Ta2Te9 (C2/c)

Ta2Te9 was built from V2Te9 (C2/c; itself a constructed crystal) by replacing V by Ta.

Method
r2SCAN+D3(BJ): meta-GGA DFT (VASP), gave the structure
HSE06+D3(BJ): hybrid DFT (VASP), at the r2SCAN+D3(BJ) geometry
rev-vdW-DF2: plane-wave DFT (VASP), relaxed for itself
HSE03: hybrid DFT (VASP), at the r2SCAN+D3(BJ) geometry

Computing times, on virtual CPUs of a shared Intel Xeon server
Method | k-points | One run
r2SCAN+D3(BJ) (VASP) | 4×4×4 | not given
r2SCAN+D3(BJ) (GPAW) | 4×4×4 | 16 min on 8 CPUs
rev-vdW-DF2 (VASP) | 4×4×4 | not given
v2-sregTM (VASP) | 4×4×4 | not given
HSE03 (VASP) | 2×2×2 | not given
HSE06+D3(BJ) (VASP) | 2×2×2 | not given
One run is the wall time to compute the 22-atom cell from scratch, at fixed geometry with those k-points, plus any analysis of its bands, orbitals and charges, which differs between methods.

Spin-orbit coupling is left out of the properties listed below, though the crystal holds Te. HSE03 is the screened hybrid HSE with about the range that was first printed for it, which is shorter than HSE06's. The density of states is a broadened average over interpolated bands, and can be 20% or more from the value at the Fermi level itself.

Structure
data_Ta2Te9
_symmetry_space_group_name_H-M 'C2/c'
_symmetry_Int_Tables_number 15
_cell_length_a 11.599
_cell_length_b 13.824
_cell_length_c 8.953
_cell_angle_alpha 90
_cell_angle_beta 95.25
_cell_angle_gamma 90
loop_
_atom_site_label
_atom_site_fract_x
_atom_site_fract_y
_atom_site_fract_z
Ta1 0.3662 0.2665 0.0811
Te1 0 0.0846 0.75
Te2 0.0586 0.1486 0.4469
Te3 0.1021 0.6845 0.1152
Te4 0.1595 0.343 0.1881
Te5 0.2615 0.0778 0.059

Properties
Property | Method and value
Band gap (eV) | r2SCAN+D3(BJ) gives 0.34, HSE06+D3(BJ) gives 0.71, rev-vdW-DF2 gives 0.00, HSE03 gives 0.55
Formation energy (eV/atom) | r2SCAN+D3(BJ) gives −0.235, rev-vdW-DF2 gives −0.172
Volume per atom (Å³) | r2SCAN+D3(BJ) gives 32.49, rev-vdW-DF2 gives 31.79
Density of states within 0.4 eV of E_F (states/eV per atom) | rev-vdW-DF2 gives 0.35

In r2SCAN+D3(BJ) the gap is indirect; the valence edge is mainly Ta d and Te p; the conduction edge is mainly Te p.